Relaxed structures from a DFT study of interstitial O at the coincidence interface of Si-terminated CoSi2(111) with β-Si3N4(0001)

They can include metastable forms and reference structures, such as a clean host or a free molecule. Learned potentials proposed many of the starting structures, and made any amorphous part.

A slab (Co20N32Si64), relaxed in r2SCAN with the first 26 atoms held:
116
Lattice="7.5171 0 0 -3.7586 6.51 0 0 0 38.84" pbc="T T F"
Si 0.153 2.648 15.513
N -0.004 4.341 15.516
Si -1.548 5.051 15.513
Si 1.383 5.323 15.513
N 2.367 0.247 15.559
N 6.115 1.93 15.559
N 2.783 4.335 15.559
N 0.917 2.176 16.954
N -2.339 4.626 16.954
N 1.41 6.22 16.954
Si 2.268 1.125 17.071
Si 5.404 1.406 17.071
N 3.755 2.171 17.07
Si 3.593 3.981 17.071
Si 0.194 2.171 18.574
Si -1.982 5.254 18.574
Si 1.775 5.597 18.574
Si 3.755 2.171 18.934
Co 1.993 0.845 19.334
Co 5.784 1.308 19.334
Co 3.487 4.359 19.334
Co -0.004 4.341 19.508
Si 7.513 0.001 20.088
Si 3.926 0.006 20.184
Si 1.795 3.105 20.184
Si 5.544 3.401 20.184
Si -1.127 5.607 5.878
N 0.099 4.337 6.347
N 6.11 1.907 6.709
N 2.903 4.364 6.655
Si 1.522 5.104 6.936
Si -0.081 2.762 6.975
N -1.925 5.985 7.363
Si 5.309 1.44 8.099
N 3.703 2.099 8.076
Si 3.64 3.902 8.074
N 0.985 2.197 8.209
N -2.341 4.807 8.238
N 1.332 6.227 8.201
Si 2.297 1.049 8.261
N 6.105 1.915 9.643
N 2.826 4.332 9.639
Si 0.17 2.605 9.704
N 0.022 4.316 9.66
Si -1.532 5.051 9.731
Si 1.422 5.325 9.691
N 2.379 0.245 9.778
Si 5.329 1.485 11.131
Si 3.576 3.876 11.128
N 1.417 6.277 11.136
Si 2.391 1.167 11.203
N 0.974 2.143 11.159
N 3.764 2.177 11.166
N -2.365 4.564 11.162
N 2.368 0.224 12.649
N 6.137 1.93 12.612
Si 0.185 2.638 12.614
N 0.004 4.343 12.604
N 2.779 4.352 12.606
Si -1.569 5.022 12.621
Si 1.387 5.36 12.604
Si 2.377 1.162 14.102
Si 5.323 1.482 14.084
N 0.975 2.155 14.072
N 3.756 2.172 14.105
Si 3.568 3.873 14.084
N -2.386 4.584 14.075
N 1.409 6.28 14.067
Si 1.887 1.032 21.672
Si 5.677 1.131 21.671
Si 3.7 4.363 21.671
Si -0.004 4.345 21.768
Co 3.809 0.011 22.446
Co 7.512 0.003 22.446
Co 1.856 3.207 22.444
Co 5.601 3.302 22.446
Si -0.036 2.168 23.227
Si 3.756 2.172 23.22
Si 1.894 5.399 23.227
Si -1.869 5.456 23.227
Si -0.004 0.007 24.757
Si 3.764 0.007 24.757
Si 1.871 3.252 24.756
Si 5.628 3.269 24.757
Co -0.012 2.177 25.517
Co 3.754 2.177 25.517
Co -1.88 5.44 25.517
Co 1.88 5.424 25.515
Si 1.872 1.098 26.286
Si 5.633 1.089 26.285
Si -0.004 4.349 26.288
Si 3.759 4.351 26.285
Si -0.005 2.19 27.82
Si 3.754 2.191 27.823
Si -1.882 5.447 27.821
Si 1.878 5.445 27.819
Co 1.875 1.105 28.586
Co 5.632 1.101 28.586
Co -0.003 4.358 28.587
Co 3.758 4.357 28.586
Si -0.003 0.015 29.376
Si 3.753 0.014 29.374
Si -1.881 3.268 29.375
Si 1.877 3.271 29.374
Si 1.876 1.113 30.889
Si 5.636 1.112 30.889
Si -0.002 4.368 30.89
Si 3.756 4.368 30.889
Co -0.002 0.027 31.665
Co 3.756 0.027 31.661
Co -1.881 3.282 31.662
Co 1.877 3.282 31.662
Si -0.002 2.195 32.319
Si 3.757 2.195 32.316
Si -1.882 5.45 32.318
Si 1.877 5.45 32.319
